Relaxed surfaces of BaCdAg4 (P6/mmm)

Miller indices refer to the conventional cell with roughly a = 4.8 Å, c = 7.2 Å. A slab's termination, or an adsorbate's site, needn't be the most stable one. Unless it was free, the lattice is the bulk crystal's, which may come from another functional.

A (10-12) slab (20 Ag, 5 Ba and 5 Cd atoms), relaxed in PBEsol:
30
Lattice="4.6843 0 0 0 11.0164 0 0 0 28.3754" pbc="T T F"
Ag 2.342 2.476 8.192
Ag 0 8.874 8.648
Ag 0 1.229 8.669
Ba 0 5.112 8.704
Cd 2.342 10.565 8.892
Ag 2.342 7.693 9.403
Ag 0 10.575 10.812
Ag 2.342 5.643 11.178
Ba 2.342 2.119 11.444
Cd 0 7.572 11.439
Ag 2.342 9.476 11.634
Ag 0 4.682 12.192
Ag 2.342 7.412 13.354
Ag 0 2.676 14.036
Cd 2.342 4.574 14.188
Ba 0 10.082 14.188
Ag 0 6.472 14.339
Ag 2.342 1.736 15.021
Ag 0 4.466 16.183
Ag 2.342 10.687 16.741
Cd 0 1.575 16.936
Ba 2.342 7.029 16.932
Ag 2.342 3.504 17.198
Ag 0 9.588 17.564
Ag 2.342 1.454 18.972
Cd 2.342 9.599 19.484
Ag 0 0.274 19.728
Ba 0 4.036 19.671
Ag 0 7.919 19.706
Ag 2.342 6.671 20.184

A (10-11) slab (16 Ag, 4 Ba and 4 Cd atoms), relaxed in PBEsol with the first 9 atoms held:
24
Lattice="4.6843 0 0 2.3422 8.4847 0 0 0 29.533" pbc="T T F"
Ba 2.342 4.605 13.244
Ag 4.684 7.296 13.17
Ag 4.684 1.915 13.319
Ag 2.342 1.268 14.507
Cd 2.342 7.878 15.026
Ag 4.684 6.003 15.545
Ag 2.342 5.356 16.733
Ba 4.684 2.666 16.807
Ag 4.684 8.46 16.882
Cd 4.684 3.204 8.246
Ag 2.342 1.609 8.557
Ba 4.684 6.695 9.638
Ag 4.684 0.785 9.687
Ag 2.342 4.109 9.721
Ag 4.684 3.396 11.056
Cd 2.342 1.342 11.518
Ag 2.342 7.897 11.979
Ag 2.342 7.75 18.218
Cd 4.684 5.972 18.262
Ag 2.342 2.637 19.578
Ag 2.342 5.401 19.728
Ag 4.684 1.343 19.917
Ag 4.684 4.03 20.232
Ba 4.684 7.855 20.926

A (0001) slab (8 Ag, 2 Ba and 2 Cd atoms), relaxed in PBEsol with the first 5 atoms held:
12
Lattice="4.6843 0 0 -2.3422 4.0567 0 0 0 29.3054" pbc="T T F"
Ag 2.342 1.352 13.953
Ag 0 2.704 13.953
Cd 0 0 15.352
Ag 2.342 1.352 16.751
Ag 0 2.704 16.751
Cd 0 0 8.277
Ag 2.342 1.352 9.17
Ag 0 2.704 9.17
Ba 0 0 11.653
Ba 0 0 19.094
Ag 2.342 1.352 21.233
Ag 0 2.704 21.233

A (10-13) slab (20 Ag, 5 Ba and 5 Cd atoms), relaxed in PBEsol with the first 11 atoms held:
30
Lattice="4.6843 0 0 2.3422 14.2704 0 0 0 26.8311" pbc="T T F"
Ag 2.342 3.954 11.87
Ag 4.684 8.874 12.137
Cd 4.684 5.837 12.356
Ag 4.684 2.8 12.576
Ag 2.342 7.721 12.843
Ba 2.342 11.243 13.416
Ag 4.684 0.494 13.988
Ag 2.342 5.414 14.255
Cd 2.342 2.377 14.475
Ag 4.684 13.611 14.694
Ag 4.684 4.261 14.961
Ag 2.342 1.64 8.292
Cd 4.684 12.988 8.418
Ag 4.684 0.353 8.645
Ba 4.684 3.994 9.263
Ag 4.684 7.566 9.752
Ag 2.342 12.145 9.834
Cd 2.342 9.228 10.308
Ag 4.684 10.878 10.332
Ag 2.342 6.297 10.424
Ba 2.342 0.417 11.354
Ba 4.684 7.861 15.491
Ag 4.684 1.917 16.41
Ag 4.684 11.521 16.371
Cd 2.342 13.234 16.522
Ag 2.342 10.236 16.781
Ag 2.342 0.658 17.08
Ba 2.342 4.271 17.564
Ag 2.342 7.784 17.964
Ag 4.684 6.563 18.51

A (20-23) slab (56 Ag, 14 Ba and 14 Cd atoms), relaxed in PBEsol:
84
Lattice="9.3686 0 0 2.3422 19.2417 0 0 0 26.7977" pbc="T T F"
Cd 9.363 2.722 8.309
Ag 2.379 1.123 8.427
Ag 6.946 1.167 8.471
Ag 2.315 14.009 8.518
Ag 7.044 14.004 8.514
Ba 4.68 16.663 8.742
Ba 9.351 16.68 8.741
Ag 9.346 0.014 9.083
Ag 9.365 12.775 9.137
Ag 7.01 19.142 9.087
Ag 4.68 12.897 9.177
Ag 4.684 9.522 9.606
Cd 2.365 11.234 9.632
Cd 6.999 11.228 9.629
Ag 9.369 9.609 9.671
Ag 2.285 3.386 10
Ag 7.102 3.44 10.013
Ba 4.681 5.908 10.211
Ba 9.383 5.989 10.173
Ag 4.704 2.23 10.603
Ag 2.348 8.544 10.648
Ag 7.023 8.533 10.636
Cd 2.348 0.273 11.146
Ag 9.368 2.268 11.09
Ag 2.337 17.562 11.145
Cd 7.018 0.267 11.161
Ag 7.023 17.549 11.24
Ag 4.681 11.525 11.527
Ag 9.368 11.584 11.583
Ba 2.339 14.158 11.784
Ba 7.022 14.155 11.776
Ag 4.657 16.805 12.278
Ag 9.389 16.811 12.288
Ag 7.089 6.708 12.648
Cd 4.688 8.692 12.589
Cd 9.368 8.675 12.61
Ag 2.338 10.663 12.564
Ag 7.027 10.656 12.554
Ag 2.286 6.721 12.664
Ag 4.682 0.596 12.905
Ag 9.365 0.411 13.045
Ba 2.342 3.206 13.399
Ba 7.026 3.206 13.399
Ag 4.687 6.001 13.753
Ag 9.37 5.817 13.893
Ag 4.741 18.933 14.133
Ag 9.306 18.946 14.15
Ag 4.688 14.991 14.234
Ag 9.368 14.998 14.244
Cd 2.338 16.963 14.209
Cd 7.027 16.979 14.188
Ag 2.37 8.849 14.519
Ag 7.006 8.843 14.51
Ba 4.687 11.496 15.013
Ba 9.373 11.5 15.022
Ag 7.027 14.07 15.215
Ag 2.345 14.13 15.271
Cd 7.035 6.146 15.637
Ag 9.372 8.105 15.558
Ag 4.685 4.144 15.708
Cd 2.336 6.14 15.652
Ag 4.689 8.092 15.653
Ag 4.678 17.11 16.15
Ag 9.348 4.182 16.195
Ag 9.372 17.121 16.162
Ba 4.67 0.424 16.624
Ba 9.372 0.504 16.587
Ag 2.399 3.027 16.797
Ag 6.951 2.973 16.785
Ag 7.025 16.045 17.127
Cd 4.661 14.42 17.165
Cd 9.396 14.426 17.169
Ag 2.342 16.132 17.191
Ag 2.347 12.758 17.62
Ag 4.707 6.399 17.715
Ag 9.385 6.512 17.711
Ag 7.03 12.879 17.661
Ba 2.346 8.991 18.056
Ba 7.044 8.974 18.057
Ag 7.107 5.245 18.327
Ag 4.711 11.645 18.279
Ag 9.35 11.651 18.283
Ag 2.305 5.29 18.37
Cd 4.69 3.691 18.489
